Relaxed crystal structures

RbCOF3 (P21/c), relaxed in r2SCAN+rVV10:
{"group": "P2_1/c", "cell": {"a": 5.669, "b": 7.212, "c": 8.704, "beta": 90.6}, "sites": [["Rb", "4e", 0.2323, 0.1585, 0.174], ["C", "4e", 0.2398, 0.6985, 0.077], ["O", "4e", 0.0614, 0.7072, 0.5871], ["F", "4e", 0.2688, 0.5952, 0.9423], ["F", "4e", 0.2765, 0.564, 0.1936], ["F", "4e", 0.4586, 0.7009, 0.5852]]}

CBrF3 (P21/c), relaxed in r2SCAN+rVV10:
{"group": "P2_1/c", "cell": {"a": 7.821, "b": 5.776, "c": 8.035, "beta": 112.58}, "sites": [["C", "4e", 0.1943, 0.1165, 0.3107], ["Br", "4e", 0.3482, 0.6121, 0.7579], ["F", "4e", 0.0303, 0.1284, 0.1751], ["F", "4e", 0.1687, 0.0602, 0.4594], ["F", "4e", 0.2743, 0.1769, 0.834]]}

CClF3 (Cmc21), relaxed in r2SCAN+rVV10:
{"group": "Cmc2_1", "cell": {"a": 7.024, "b": 9.472, "c": 4.571}, "sites": [["C", "4a", 0, 0.184, 0], ["Cl", "4a", 0, 0.3636, 0.0986], ["F", "4a", 0, 0.1705, 0.7107], ["F", "8b", 0.1535, 0.1201, 0.1064]]}

CBrF3 (Cmc21), relaxed in r2SCAN+rVV10:
{"group": "Cmc2_1", "cell": {"a": 7.356, "b": 9.965, "c": 4.585}, "sites": [["C", "4a", 0, 0.1736, 0], ["Br", "4a", 0, 0.3621, 0.1052], ["F", "4a", 0, 0.1601, 0.7121], ["F", "8b", 0.1466, 0.1137, 0.1075]]}

CBrF3 (P21), relaxed in r2SCAN+rVV10:
{"group": "P2_1", "cell": {"a": 5.785, "b": 4.497, "c": 6.749, "beta": 107.46}, "sites": [["C", "2a", 0.8234, 0, 0.17], ["Br", "2a", 0.6678, 0.101, 0.379], ["F", "2a", 0.8348, 0.7071, 0.1522], ["F", "2a", 0.0464, 0.1095, 0.2226], ["F", "2a", 0.6988, 0.1123, 0.9871]]}

CNS2F5 (P-1), relaxed in r2SCAN+rVV10:
{"group": "P-1", "cell": {"a": 4.703, "b": 7.211, "c": 7.713, "alpha": 97.23, "beta": 90.16, "gamma": 89.9}, "sites": [["C", "2i", 0.1287, 0.4889, 0.2179], ["N", "2i", 0.2442, 0.6072, 0.1427], ["S", "2i", 0.0235, 0.6726, 0.7064], ["S", "2i", 0.3906, 0.811, 0.228], ["F", "2i", 0.1283, 0.8641, 0.3559], ["F", "2i", 0.2414, 0.9133, 0.0826], ["F", "2i", 0.3415, 0.2315, 0.8941], ["F", "2i", 0.4528, 0.2819, 0.6204], ["F", "2i", 0.4671, -0.0045, 0.6968]]}

CsCOF3 (P21/c), relaxed in r2SCAN+rVV10:
{"group": "P2_1/c", "cell": {"a": 6.247, "b": 7.439, "c": 8.806, "beta": 90.84}, "sites": [["Cs", "4e", 0.2303, 0.1661, 0.1657], ["C", "4e", 0.2429, 0.6898, 0.0919], ["O", "4e", 0.0808, 0.7181, 0.5929], ["F", "4e", 0.2652, 0.5673, 0.9722], ["F", "4e", 0.2801, 0.5795, 0.2214], ["F", "4e", 0.4406, 0.7129, 0.586]]}

KCOF3 (P21/c), relaxed in r2SCAN+rVV10:
{"group": "P2_1/c", "cell": {"a": 5.473, "b": 6.965, "c": 8.304, "beta": 90.89}, "sites": [["K", "4e", 0.2308, 0.1563, 0.1736], ["C", "4e", 0.2377, 0.6981, 0.0774], ["O", "4e", 0.0534, 0.7038, 0.5892], ["F", "4e", 0.2777, 0.5588, 0.1989], ["F", "4e", 0.2639, 0.5917, 0.9359], ["F", "4e", 0.4645, 0.6981, 0.5846]]}
